Relaxed structures from a DFT study of an adatom of C on free-standing monolayer 2H-MoSe2

They can include metastable forms and reference structures, such as a clean host or a free molecule. Learned potentials proposed many of the starting structures, and made any amorphous part.

A slab (CMo36Se72, charge +2), relaxed in r2SCAN+rVV10:
109
Lattice="19.822 0 0 -9.911 17.1663 0 0 0 19" pbc="T T F"
Se 0.006 1.91 7.728
Se 3.308 1.908 7.725
Se 6.608 1.907 7.723
Se 9.908 1.908 7.726
Se 13.21 1.91 7.728
Se 16.519 1.923 7.692
Se -1.647 4.745 7.743
Se 14.863 4.745 7.743
Se 1.655 4.771 7.725
Se 4.957 4.769 7.718
Se 8.259 4.769 7.718
Se 11.561 4.771 7.725
Se -3.303 7.612 7.739
Se 0.001 7.623 7.732
Se 3.304 7.63 7.723
Se 6.608 7.628 7.718
Se 9.912 7.629 7.723
Se 13.215 7.623 7.732
Se -4.958 10.488 7.734
Se -1.648 10.488 7.734
Se 1.658 10.493 7.732
Se 4.955 10.487 7.726
Se 8.26 10.486 7.725
Se 11.558 10.493 7.732
Se 6.608 13.346 7.728
Se -6.621 13.359 7.739
Se -3.303 13.354 7.734
Se 0.015 13.36 7.739
Se 3.326 13.36 7.743
Se 9.889 13.36 7.742
Se -8.277 16.227 7.742
Se -4.96 16.216 7.732
Se -1.646 16.216 7.732
Se 1.671 16.227 7.743
Se 4.943 16.205 7.693
Se 8.273 16.205 7.692
Mo 16.52 0 9.26
Mo 3.299 0.009 9.392
Mo 6.608 0.005 9.387
Mo 9.917 0.009 9.393
Mo 13.244 0.034 9.4
Mo 19.794 0.034 9.399
Mo 14.852 2.819 9.4
Mo 18.186 2.819 9.4
Mo 1.66 2.865 9.389
Mo 4.959 2.865 9.382
Mo 8.257 2.865 9.382
Mo 11.556 2.865 9.389
Mo 0.006 5.712 9.393
Mo 3.309 5.722 9.382
Mo 6.608 5.722 9.378
Mo 9.907 5.722 9.382
Mo 13.21 5.712 9.393
Mo 16.519 5.696 9.397
Mo -1.649 8.575 9.391
Mo 1.657 8.581 9.388
Mo 4.958 8.579 9.382
Mo 8.257 8.579 9.382
Mo 11.559 8.58 9.387
Mo 14.865 8.575 9.391
Mo -3.303 11.444 9.39
Mo 0.008 11.446 9.391
Mo 3.315 11.444 9.393
Mo 6.608 11.436 9.389
Mo 9.901 11.444 9.392
Mo 13.207 11.446 9.391
Mo -4.961 14.31 9.391
Mo -1.646 14.311 9.391
Mo 1.675 14.318 9.397
Mo 5 14.313 9.4
Mo 8.216 14.313 9.4
Mo 11.541 14.318 9.396
Se 3.316 1.916 11.048
Se 6.608 1.912 11.043
Se 9.899 1.916 11.048
Se 1.666 4.774 11.048
Se 4.961 4.771 11.041
Se 8.255 4.771 11.041
Se 11.549 4.774 11.048
Se -3.303 7.619 11.048
Se 0.005 7.626 11.048
Se 3.309 7.627 11.043
Se 6.608 7.624 11.041
Se 9.907 7.626 11.043
Se 13.211 7.626 11.048
Se -4.957 10.489 11.047
Se -1.649 10.489 11.047
Se 1.657 10.488 11.048
Se 4.958 10.475 11.048
Se 8.258 10.475 11.048
Se 11.558 10.488 11.048
Se -6.616 13.356 11.048
Se -3.303 13.354 11.047
Se 0.01 13.357 11.048
Se -4.956 16.217 11.047
Se -1.651 16.217 11.048
Se 0.034 1.926 11.067
Se 13.182 1.926 11.068
Se -1.645 4.752 11.051
Se 14.861 4.752 11.051
Se 6.608 13.313 11.068
Se 3.321 13.354 11.051
Se 9.895 13.354 11.05
Se -8.269 16.226 11.05
Se 1.663 16.226 11.051
Se 16.519 1.953 11.204
Se 4.918 16.19 11.204
Se 8.299 16.189 11.204
C 16.52 0 11.308

A slab (CMo36Se72, charge +2, net moment 2 μB), relaxed in r2SCAN+rVV10:
109
Lattice="19.822 0 0 -9.911 17.1663 0 0 0 19" pbc="T T F"
Se 16.519 1.967 7.676
Se 4.883 16.169 7.658
Se 8.32 16.176 7.669
Se -0.003 1.911 7.78
Se 3.304 1.909 7.781
Se 6.608 1.904 7.781
Se 9.907 1.909 7.779
Se 13.213 1.926 7.768
Se -1.65 4.757 7.794
Se 1.652 4.768 7.781
Se 4.953 4.766 7.779
Se 8.261 4.771 7.779
Se 11.567 4.775 7.778
Se 14.865 4.756 7.792
Se -3.301 7.619 7.793
Se -0.004 7.623 7.789
Se 3.301 7.628 7.781
Se 6.611 7.624 7.779
Se 9.914 7.628 7.783
Se 13.219 7.627 7.793
Se -4.958 10.488 7.791
Se -1.65 10.491 7.79
Se 1.656 10.485 7.783
Se 4.952 10.479 7.775
Se 8.268 10.483 7.774
Se 11.565 10.489 7.79
Se 3.313 13.343 7.764
Se 6.618 13.328 7.757
Se 9.901 13.347 7.779
Se -6.613 13.357 7.79
Se -3.301 13.351 7.789
Se 0.007 13.354 7.787
Se -8.262 16.219 7.783
Se -4.96 16.212 7.786
Se -1.651 16.217 7.782
Se 1.652 16.223 7.766
Mo 6.602 17.159 9.119
Mo 3.3 0.006 9.445
Mo 6.605 -0.001 9.444
Mo 9.921 0 9.438
Mo 13.222 0.035 9.409
Mo 19.803 0.014 9.43
Mo 14.883 2.826 9.441
Mo 18.156 2.83 9.444
Mo 1.65 2.862 9.44
Mo 4.958 2.86 9.44
Mo 8.258 2.865 9.439
Mo 11.56 2.87 9.436
Mo 0.005 5.715 9.449
Mo 3.304 5.723 9.442
Mo 6.605 5.718 9.439
Mo 9.916 5.72 9.442
Mo 13.214 5.715 9.45
Mo 1.651 8.579 9.445
Mo 4.959 8.576 9.438
Mo 8.261 8.583 9.44
Mo 11.559 8.579 9.448
Mo -6.609 11.45 9.449
Mo -3.305 11.442 9.448
Mo 0.011 11.442 9.444
Mo 3.31 11.449 9.437
Mo 6.612 11.429 9.431
Mo 9.905 11.445 9.444
Mo -4.956 14.308 9.447
Mo -1.647 14.314 9.444
Mo 1.677 14.318 9.431
Mo 4.995 14.29 9.403
Mo 8.23 14.315 9.421
Mo 11.544 14.311 9.442
Mo 16.515 5.705 9.45
Mo -4.949 8.579 9.451
Mo -1.651 8.581 9.45
Se 0.008 1.909 11.1
Se 3.305 1.913 11.102
Se 6.61 1.907 11.101
Se 9.909 1.91 11.096
Se 13.202 1.914 11.093
Se 14.866 4.744 11.104
Se -1.651 4.751 11.102
Se 1.659 4.765 11.106
Se 4.955 4.767 11.101
Se 8.259 4.77 11.1
Se 11.56 4.767 11.107
Se -3.3 7.619 11.11
Se 0 7.625 11.108
Se 3.307 7.629 11.102
Se 6.61 7.624 11.099
Se 9.907 7.626 11.104
Se 13.216 7.627 11.107
Se -4.958 10.491 11.109
Se -1.646 10.495 11.106
Se 1.663 10.492 11.102
Se 4.957 10.483 11.095
Se 8.258 10.485 11.102
Se 11.56 10.492 11.104
Se 6.609 13.327 11.085
Se -6.617 13.361 11.103
Se -3.298 13.354 11.104
Se 0.018 13.361 11.093
Se 3.333 13.369 11.085
Se 9.885 13.366 11.096
Se -8.274 16.22 11.095
Se -4.96 16.214 11.105
Se -1.645 16.219 11.102
Se 1.679 16.224 11.087
C 16.569 0.078 11.153
Se 4.974 16.225 11.159
Se 16.524 1.988 11.342
Se 8.291 16.203 11.263

A slab (CMo36Se72, net moment 2 μB), relaxed in r2SCAN+rVV10:
109
Lattice="19.822 0 0 -9.911 17.1663 0 0 0 19" pbc="T T F"
Se 0 2.051 7.688
Se -8.135 16.139 7.689
Se 8.139 16.142 7.691
Se 3.322 1.917 7.845
Se 16.5 1.917 7.845
Se 9.911 13.329 7.845
Se 6.618 1.905 7.87
Se 9.911 1.904 7.88
Se 13.205 1.905 7.87
Se -1.663 4.786 7.855
Se 1.663 4.786 7.855
Se 4.96 4.778 7.87
Se 8.261 4.768 7.879
Se 11.562 4.768 7.879
Se 14.863 4.778 7.87
Se -3.303 7.634 7.882
Se 0 7.633 7.881
Se 3.304 7.634 7.882
Se 6.605 7.63 7.88
Se 9.911 7.627 7.879
Se 13.218 7.63 7.881
Se -4.951 10.487 7.883
Se -1.65 10.491 7.886
Se 1.651 10.491 7.886
Se 4.952 10.488 7.882
Se 8.253 10.481 7.87
Se 11.57 10.481 7.87
Se -6.597 13.332 7.855
Se -3.3 13.349 7.881
Se 0.001 13.35 7.886
Se 3.301 13.349 7.881
Se 6.599 13.334 7.855
Se -4.934 16.213 7.855
Se -1.647 16.21 7.882
Se 1.648 16.21 7.882
Se 4.937 16.213 7.856
Mo 0.004 0.003 9.005
Mo 3.296 0.003 9.481
Mo 6.606 0 9.531
Mo 9.912 -0.001 9.541
Mo 13.217 0 9.531
Mo 16.527 0.005 9.482
Mo 1.652 2.852 9.481
Mo 4.963 2.865 9.517
Mo 8.26 2.86 9.535
Mo 11.562 2.86 9.535
Mo 14.86 2.865 9.517
Mo 18.17 2.852 9.481
Mo -3.303 5.72 9.531
Mo 0.001 5.711 9.521
Mo 3.304 5.72 9.531
Mo 6.608 5.722 9.535
Mo 9.911 5.721 9.536
Mo 13.215 5.723 9.535
Mo -4.955 8.583 9.542
Mo -1.651 8.582 9.541
Mo 1.652 8.582 9.541
Mo 4.956 8.583 9.541
Mo 8.259 8.582 9.535
Mo 11.564 8.582 9.535
Mo -6.608 11.444 9.532
Mo -3.304 11.444 9.541
Mo 0.001 11.444 9.544
Mo 3.306 11.445 9.541
Mo 6.609 11.445 9.531
Mo 9.911 11.435 9.517
Mo -4.965 14.31 9.521
Mo -1.652 14.305 9.541
Mo 1.654 14.306 9.541
Mo 4.966 14.311 9.521
Mo 8.269 14.308 9.482
Mo 11.555 14.307 9.482
C 0.001 0.001 11.061
Se 3.299 1.904 11.146
Se 16.523 1.904 11.146
Se 9.912 13.355 11.147
Se 6.602 1.908 11.186
Se 9.911 1.908 11.195
Se 13.22 1.909 11.187
Se -1.645 4.738 11.17
Se 1.646 4.738 11.17
Se 4.955 4.762 11.186
Se 8.259 4.767 11.193
Se 11.564 4.767 11.193
Se 14.868 4.762 11.187
Se -3.301 7.623 11.196
Se 0.001 7.613 11.19
Se 3.303 7.623 11.196
Se 6.609 7.628 11.195
Se 9.911 7.629 11.193
Se 13.214 7.628 11.195
Se -4.96 10.495 11.196
Se -1.653 10.489 11.2
Se 1.654 10.489 11.2
Se 4.961 10.495 11.196
Se 8.264 10.493 11.187
Se 11.559 10.493 11.187
Se -6.63 13.371 11.171
Se -3.317 13.359 11.19
Se 0.001 13.353 11.2
Se 3.319 13.359 11.19
Se 6.632 13.372 11.171
Se -4.985 16.222 11.17
Se -1.658 16.214 11.196
Se 1.659 16.214 11.196
Se 4.986 16.222 11.17
Se 0 1.923 11.312
Se -8.246 16.204 11.312
Se 8.247 16.205 11.312

A slab (CMo36Se72), relaxed in r2SCAN+rVV10:
109
Lattice="19.822 0 0 -9.911 17.1663 0 0 0 19" pbc="T T F"
Se 0.013 1.972 7.615
Se -8.201 16.19 7.618
Se 8.204 16.178 7.575
Se 3.33 1.922 7.697
Se 6.623 1.909 7.726
Se 9.919 1.903 7.737
Se 13.218 1.895 7.731
Se 16.524 1.879 7.73
Se -1.657 4.765 7.71
Se 1.665 4.765 7.717
Se 4.965 4.78 7.726
Se 8.266 4.771 7.732
Se 11.568 4.764 7.732
Se 14.871 4.754 7.731
Se -3.305 7.628 7.73
Se 0.002 7.625 7.732
Se 3.306 7.63 7.737
Se 6.608 7.637 7.737
Se 9.911 7.634 7.732
Se 13.215 7.629 7.73
Se -4.958 10.49 7.73
Se -1.652 10.49 7.734
Se 1.653 10.491 7.741
Se 4.955 10.496 7.743
Se 8.25 10.497 7.731
Se 11.554 10.499 7.731
Se -6.613 13.348 7.711
Se -3.307 13.355 7.732
Se 0.001 13.352 7.741
Se 3.309 13.354 7.745
Se 9.89 13.367 7.73
Se -4.953 16.224 7.716
Se -1.65 16.213 7.737
Se 1.657 16.208 7.742
Se 6.622 13.368 7.758
Se 4.979 16.216 7.759
Mo 9.864 17.144 9.067
Mo 3.291 0.033 9.346
Mo 1.675 2.834 9.347
Mo 6.602 0.004 9.387
Mo 13.214 0.001 9.4
Mo -1.64 2.847 9.353
Mo 14.863 2.842 9.385
Mo 4.971 2.869 9.377
Mo 8.267 2.863 9.389
Mo 11.571 2.857 9.392
Mo -3.297 5.714 9.382
Mo -0.002 5.703 9.375
Mo 3.306 5.715 9.388
Mo 6.614 5.726 9.389
Mo 9.916 5.724 9.389
Mo 13.219 5.719 9.386
Mo -4.957 8.582 9.388
Mo -1.653 8.579 9.388
Mo 1.652 8.578 9.393
Mo 4.955 8.585 9.397
Mo 8.261 8.59 9.392
Mo 11.563 8.587 9.387
Mo -3.308 11.445 9.388
Mo -0.003 11.442 9.395
Mo 3.303 11.446 9.401
Mo 6.609 11.442 9.401
Mo 9.893 11.449 9.386
Mo -6.611 11.453 9.383
Mo -8.268 14.318 9.354
Mo -4.974 14.313 9.375
Mo -1.657 14.307 9.393
Mo 1.653 14.303 9.401
Mo 4.959 14.306 9.404
Mo 8.263 14.404 9.399
Mo 6.7 17.115 9.399
Mo 0.001 17.163 9.397
Se 3.322 1.917 11.022
Se 6.613 1.911 11.043
Se 9.916 1.908 11.049
Se 16.536 1.903 11.033
Se -1.646 4.742 11.028
Se 1.643 4.733 11.029
Se 4.962 4.77 11.043
Se 8.266 4.771 11.046
Se 11.569 4.769 11.045
Se 14.874 4.756 11.038
Se -3.304 7.622 11.043
Se -0.002 7.611 11.039
Se 3.301 7.62 11.049
Se 6.612 7.632 11.05
Se 9.915 7.633 11.046
Se 13.215 7.628 11.044
Se -4.962 10.493 11.043
Se -1.658 10.486 11.047
Se 11.556 10.5 11.038
Se -6.627 13.369 11.029
Se -3.321 13.358 11.039
Se 6.625 13.368 11.049
Se 9.916 13.365 11.035
Se -4.991 16.223 11.028
Se -1.661 16.214 11.049
Se 4.981 16.219 11.048
Se -0.011 1.875 11.117
Se 13.221 1.906 11.055
Se 1.647 10.485 11.052
Se 4.954 10.491 11.059
Se 8.261 10.494 11.056
Se -0.007 13.35 11.052
Se 3.306 13.352 11.061
Se -8.294 16.219 11.113
Se 1.652 16.21 11.059
C 9.75 17.076 11.118
Se 8.135 16.138 11.425

A slab (CMo36Se72, charge +1, net moment 1 μB), relaxed in r2SCAN+rVV10:
109
Lattice="19.822 0 0 -9.911 17.1663 0 0 0 19" pbc="T T F"
Se 0 1.975 7.687
Se -8.203 16.179 7.69
Se 8.18 16.167 7.673
Se 3.308 1.908 7.8
Se 6.61 1.905 7.801
Se 9.909 1.906 7.802
Se 13.206 1.911 7.796
Se 16.506 1.925 7.78
Se -1.655 4.759 7.805
Se 1.657 4.76 7.804
Se 4.956 4.77 7.801
Se 8.259 4.767 7.801
Se 11.562 4.77 7.8
Se 14.864 4.779 7.798
Se -3.302 7.627 7.811
Se 0 7.621 7.812
Se 3.303 7.626 7.809
Se 6.606 7.627 7.802
Se 9.913 7.627 7.8
Se 13.218 7.631 7.804
Se -4.956 10.492 7.812
Se -1.653 10.489 7.813
Se 1.653 10.489 7.81
Se 4.957 10.487 7.805
Se 8.26 10.481 7.797
Se 11.572 10.483 7.799
Se 6.616 13.34 7.789
Se 9.923 13.333 7.783
Se -6.616 13.353 7.808
Se -3.31 13.354 7.813
Se 0 13.352 7.811
Se 3.311 13.355 7.807
Se -4.961 16.219 7.806
Se -1.655 16.213 7.809
Se 1.65 16.214 7.804
Se 4.949 16.224 7.789
Mo 9.901 17.162 9.128
Mo 16.527 0.039 9.422
Mo 18.173 2.825 9.446
Mo 8.297 14.292 9.425
Mo 3.277 0.005 9.454
Mo 6.602 0.004 9.465
Mo 9.911 0.002 9.464
Mo 13.217 0.005 9.457
Mo 1.647 2.835 9.451
Mo 4.96 2.862 9.457
Mo 8.259 2.861 9.46
Mo 11.56 2.864 9.458
Mo 14.86 2.87 9.451
Mo 0.002 5.703 9.463
Mo 3.305 5.715 9.465
Mo 6.609 5.72 9.46
Mo 9.911 5.721 9.458
Mo 13.213 5.723 9.46
Mo 16.518 5.714 9.465
Mo -4.956 8.582 9.468
Mo -1.651 8.578 9.469
Mo 1.654 8.578 9.467
Mo 4.958 8.58 9.464
Mo 8.261 8.578 9.458
Mo 11.563 8.58 9.461
Mo -3.307 11.446 9.47
Mo 0.002 11.444 9.468
Mo 3.311 11.445 9.464
Mo 6.614 11.443 9.457
Mo 9.917 11.434 9.453
Mo 13.208 11.446 9.467
Mo -4.97 14.315 9.464
Mo -1.654 14.308 9.468
Mo 1.657 14.309 9.464
Mo 4.978 14.317 9.451
Mo 11.536 14.328 9.45
Se 3.313 1.912 11.111
Se 6.609 1.911 11.121
Se 9.911 1.91 11.119
Se 13.211 1.913 11.114
Se 16.502 1.916 11.104
Se -1.648 4.737 11.114
Se 1.652 4.749 11.115
Se 4.961 4.767 11.12
Se 8.26 4.768 11.118
Se 11.56 4.769 11.118
Se 14.86 4.769 11.119
Se -3.303 7.623 11.124
Se 0.001 7.616 11.122
Se 3.306 7.625 11.123
Se 6.61 7.627 11.119
Se 9.911 7.626 11.118
Se 13.212 7.627 11.122
Se -4.959 10.492 11.125
Se -1.651 10.489 11.126
Se 1.657 10.491 11.123
Se 4.963 10.492 11.119
Se 8.263 10.484 11.114
Se 11.561 10.484 11.121
Se 9.911 13.334 11.106
Se -6.63 13.368 11.116
Se -3.313 13.357 11.123
Se 0.004 13.355 11.123
Se 3.322 13.361 11.114
Se 6.634 13.365 11.101
Se -4.971 16.222 11.117
Se -1.654 16.216 11.123
Se 1.658 16.217 11.12
Se 4.981 16.228 11.1
C 0.078 0.034 11.165
Se 8.278 16.222 11.17
Se 0.009 1.957 11.31
Se -8.202 16.189 11.327

A slab (CMo36Se72, charge +1, net moment 3 μB), relaxed in r2SCAN+rVV10:
109
Lattice="19.822 0 0 -9.911 17.1663 0 0 0 19" pbc="T T F"
Se 0.001 2.058 7.686
Se -8.129 16.134 7.69
Se 8.131 16.134 7.69
Se 3.324 1.923 7.838
Se 16.499 1.923 7.838
Se -1.659 4.786 7.85
Se 1.661 4.786 7.85
Se -6.58 13.322 7.832
Se 6.582 13.322 7.832
Se 9.912 13.331 7.826
Se -4.929 16.217 7.845
Se 4.931 16.217 7.845
Se 6.619 1.907 7.859
Se 9.912 1.907 7.87
Se 13.205 1.907 7.859
Se 4.96 4.78 7.862
Se 8.262 4.768 7.868
Se 11.562 4.768 7.868
Se 14.864 4.78 7.862
Se -3.303 7.632 7.875
Se 0.001 7.633 7.876
Se 3.305 7.631 7.875
Se 6.604 7.628 7.869
Se 9.912 7.627 7.87
Se 13.22 7.628 7.869
Se -4.949 10.485 7.873
Se -1.648 10.488 7.876
Se 1.65 10.488 7.876
Se 4.951 10.485 7.873
Se 8.255 10.477 7.857
Se 11.569 10.477 7.857
Se -3.297 13.348 7.87
Se 3.298 13.348 7.87
Se 0.001 13.35 7.875
Se -1.643 16.211 7.869
Se 1.645 16.211 7.869
Mo 0.001 0.012 8.989
Mo 3.299 0.009 9.475
Mo 6.613 -0.001 9.521
Mo 9.912 0.001 9.531
Mo 13.21 -0.001 9.521
Mo 16.525 0.009 9.475
Mo 1.656 2.853 9.481
Mo 4.966 2.868 9.51
Mo 8.26 2.86 9.526
Mo 11.564 2.86 9.526
Mo 14.858 2.868 9.51
Mo 18.167 2.853 9.481
Mo -3.3 5.718 9.527
Mo 0.001 5.711 9.517
Mo 3.301 5.718 9.527
Mo 6.611 5.723 9.527
Mo 9.912 5.721 9.527
Mo 13.213 5.723 9.527
Mo -4.956 8.581 9.533
Mo -1.653 8.582 9.535
Mo 1.655 8.582 9.535
Mo 4.958 8.581 9.533
Mo 8.255 8.58 9.525
Mo 11.569 8.58 9.525
Mo -3.301 11.443 9.532
Mo 0.001 11.445 9.536
Mo 3.302 11.443 9.532
Mo 6.614 11.445 9.519
Mo 9.912 11.443 9.502
Mo 13.21 11.445 9.52
Mo -8.238 14.288 9.463
Mo -4.964 14.312 9.509
Mo -1.652 14.307 9.531
Mo 1.654 14.307 9.53
Mo 4.966 14.312 9.509
Mo 8.24 14.288 9.463
C 0.001 0.01 11.037
Se 3.305 1.908 11.142
Se 16.519 1.908 11.142
Se 9.912 13.365 11.125
Se 6.605 1.908 11.179
Se 9.912 1.91 11.187
Se 13.219 1.908 11.179
Se -1.645 4.74 11.17
Se 1.647 4.74 11.17
Se 4.958 4.764 11.181
Se 8.261 4.767 11.186
Se 11.563 4.767 11.186
Se 14.866 4.764 11.181
Se -3.304 7.622 11.191
Se 0.001 7.616 11.185
Se 3.305 7.622 11.191
Se 6.609 7.626 11.19
Se 9.912 7.63 11.183
Se 13.214 7.626 11.19
Se -4.96 10.495 11.185
Se -1.652 10.49 11.194
Se 1.653 10.49 11.194
Se 4.962 10.495 11.185
Se 8.267 10.493 11.176
Se 11.556 10.493 11.176
Se -6.618 13.366 11.165
Se -3.316 13.36 11.18
Se 0.001 13.356 11.191
Se 3.317 13.36 11.18
Se 6.62 13.366 11.165
Se -4.978 16.225 11.16
Se -1.654 16.214 11.188
Se 1.656 16.214 11.188
Se 4.98 16.225 11.16
Se 0.001 1.928 11.314
Se -8.246 16.205 11.288
Se 8.248 16.206 11.288

A slab (CMo36Se72, charge +2), relaxed in HSE06:
109
Lattice="19.6876 0 0 -9.8438 17.05 0 0 0 19" pbc="T T F"
Se 0.005 1.897 7.743
Se 3.286 1.895 7.74
Se 6.563 1.894 7.739
Se 9.841 1.895 7.741
Se 13.121 1.897 7.744
Se 16.407 1.909 7.704
Se 1.644 4.739 7.741
Se 4.924 4.737 7.734
Se 8.203 4.737 7.734
Se 11.483 4.739 7.741
Se 0.001 7.572 7.748
Se 3.281 7.578 7.738
Se 6.563 7.577 7.734
Se 9.845 7.578 7.739
Se 13.126 7.572 7.748
Se 1.647 10.423 7.748
Se 4.921 10.416 7.741
Se 8.205 10.416 7.741
Se 11.48 10.423 7.748
Se 6.563 13.256 7.743
Se -4.926 16.106 7.748
Se -1.634 16.106 7.749
Se 4.91 16.096 7.705
Se 8.216 16.096 7.704
Se -1.636 4.712 7.758
Se 14.763 4.712 7.758
Se -3.281 7.561 7.756
Se -4.924 10.418 7.751
Se -1.637 10.418 7.751
Se -6.576 13.27 7.755
Se -3.28 13.264 7.751
Se 0.015 13.27 7.756
Se 3.305 13.27 7.758
Se 9.822 13.27 7.758
Se -8.222 16.118 7.758
Se 1.661 16.118 7.759
Mo 16.408 0 9.266
Mo 3.276 0.009 9.401
Mo 6.563 0.004 9.396
Mo 9.851 0.009 9.402
Mo 13.156 0.036 9.409
Mo 19.659 0.036 9.408
Mo 1.648 2.845 9.396
Mo 4.925 2.845 9.39
Mo 8.202 2.845 9.39
Mo 11.479 2.845 9.397
Mo 14.751 2.798 9.409
Mo 18.064 2.799 9.408
Mo 0.005 5.673 9.401
Mo 3.286 5.684 9.39
Mo 6.563 5.683 9.387
Mo 9.84 5.683 9.39
Mo 13.121 5.673 9.401
Mo 16.407 5.656 9.406
Mo -1.638 8.517 9.401
Mo 1.645 8.523 9.396
Mo 4.925 8.521 9.39
Mo 8.202 8.521 9.39
Mo 11.482 8.523 9.396
Mo 14.765 8.517 9.401
Mo -3.281 11.367 9.4
Mo 0.008 11.369 9.401
Mo 3.293 11.368 9.401
Mo 6.563 11.36 9.396
Mo 9.834 11.368 9.401
Mo 13.118 11.369 9.4
Mo -4.927 14.214 9.4
Mo -1.634 14.214 9.401
Mo 1.665 14.222 9.406
Mo 4.968 14.216 9.408
Mo 8.158 14.216 9.408
Mo 11.461 14.222 9.405
Se 3.294 1.904 11.049
Se 6.563 1.9 11.045
Se 9.833 1.904 11.05
Se 1.655 4.742 11.049
Se 4.927 4.739 11.042
Se 8.199 4.739 11.042
Se 11.472 4.742 11.05
Se 0.005 7.574 11.05
Se 3.287 7.575 11.045
Se 6.563 7.573 11.042
Se 9.84 7.575 11.045
Se 13.122 7.574 11.05
Se -4.924 10.418 11.05
Se -1.637 10.418 11.05
Se 1.647 10.418 11.05
Se 4.925 10.405 11.049
Se 8.202 10.405 11.049
Se 11.48 10.418 11.05
Se -3.281 13.264 11.05
Se -4.922 16.108 11.05
Se -1.639 16.108 11.05
Se 0.034 1.914 11.068
Se 13.093 1.914 11.069
Se -1.633 4.72 11.052
Se 14.76 4.719 11.053
Se -3.281 7.567 11.05
Se 6.564 13.223 11.069
Se -6.572 13.267 11.05
Se 0.01 13.267 11.051
Se 3.3 13.264 11.053
Se 9.826 13.264 11.052
Se -8.214 16.117 11.052
Se 1.653 16.117 11.053
Se 16.408 1.94 11.207
Se 4.883 16.079 11.208
Se 8.243 16.08 11.207
C 16.406 0 11.296

A slab (CMo36Se72, charge +1, net moment 1 μB), relaxed in HSE06:
109
Lattice="19.6876 0 0 -9.8438 17.05 0 0 0 19" pbc="T T F"
Se 0.002 1.963 7.698
Se -8.144 16.07 7.701
Se 8.118 16.053 7.678
Se 3.288 1.896 7.816
Se 6.566 1.893 7.816
Se 9.841 1.893 7.816
Se 13.115 1.897 7.809
Se 16.394 1.912 7.793
Se -1.643 4.726 7.818
Se 1.646 4.726 7.82
Se 4.923 4.739 7.816
Se 8.203 4.735 7.815
Se 11.483 4.738 7.813
Se 14.763 4.748 7.81
Se -3.279 7.576 7.824
Se 0 7.569 7.827
Se 3.28 7.573 7.824
Se 6.561 7.576 7.816
Se 9.845 7.575 7.813
Se 13.128 7.58 7.817
Se -4.923 10.422 7.825
Se -1.642 10.419 7.827
Se 1.641 10.418 7.825
Se 4.922 10.416 7.819
Se 8.202 10.41 7.81
Se 11.494 10.411 7.812
Se 6.569 13.248 7.802
Se 9.855 13.242 7.796
Se -6.572 13.264 7.822
Se -3.288 13.265 7.828
Se -0.001 13.262 7.825
Se 3.287 13.264 7.821
Se -4.928 16.111 7.822
Se -1.645 16.103 7.824
Se 1.637 16.103 7.818
Se 4.914 16.113 7.8
Mo 9.829 17.042 9.128
Mo 16.411 0.039 9.427
Mo 8.24 14.193 9.429
Mo 3.257 0.011 9.464
Mo 6.557 0.005 9.474
Mo 9.843 0.002 9.471
Mo 13.128 0.005 9.463
Mo 1.64 2.815 9.461
Mo 4.928 2.844 9.466
Mo 8.204 2.842 9.468
Mo 11.482 2.844 9.464
Mo 18.048 2.806 9.452
Mo 14.759 2.851 9.456
Mo 0.002 5.664 9.47
Mo 3.283 5.675 9.473
Mo 6.564 5.682 9.468
Mo 9.844 5.683 9.465
Mo 13.123 5.685 9.465
Mo 16.406 5.675 9.47
Mo -4.923 8.524 9.473
Mo -1.64 8.52 9.475
Mo 1.642 8.52 9.475
Mo 4.924 8.523 9.471
Mo 8.205 8.521 9.465
Mo 11.485 8.522 9.467
Mo -3.285 11.369 9.476
Mo 0.001 11.367 9.475
Mo 3.288 11.367 9.471
Mo 6.569 11.366 9.464
Mo 9.85 11.356 9.458
Mo 13.118 11.369 9.473
Mo -4.937 14.218 9.473
Mo -1.644 14.211 9.476
Mo 1.645 14.212 9.471
Mo 4.944 14.221 9.457
Mo 11.455 14.228 9.457
Se 3.292 1.901 11.113
Se 6.566 1.9 11.122
Se 9.845 1.898 11.119
Se 13.122 1.9 11.112
Se 16.388 1.902 11.101
Se -1.639 4.706 11.113
Se 1.642 4.717 11.117
Se 4.928 4.736 11.122
Se 8.206 4.737 11.118
Se 11.483 4.737 11.117
Se 14.759 4.737 11.118
Se -3.281 7.571 11.123
Se 0.001 7.565 11.122
Se 3.283 7.573 11.123
Se 6.566 7.576 11.12
Se 9.844 7.575 11.117
Se 13.123 7.576 11.12
Se -4.927 10.421 11.124
Se -1.641 10.418 11.125
Se 1.645 10.42 11.123
Se 4.929 10.421 11.12
Se 8.206 10.413 11.114
Se 11.482 10.412 11.12
Se 9.841 13.242 11.104
Se -6.586 13.276 11.116
Se -3.29 13.267 11.124
Se 0.004 13.264 11.124
Se 3.299 13.271 11.113
Se 6.588 13.274 11.101
Se -4.937 16.113 11.119
Se -1.642 16.106 11.124
Se 1.647 16.107 11.119
Se 4.947 16.118 11.1
C 0.079 0.038 11.152
Se 8.224 16.115 11.168
Se 0.006 1.95 11.311
Se -8.145 16.076 11.322
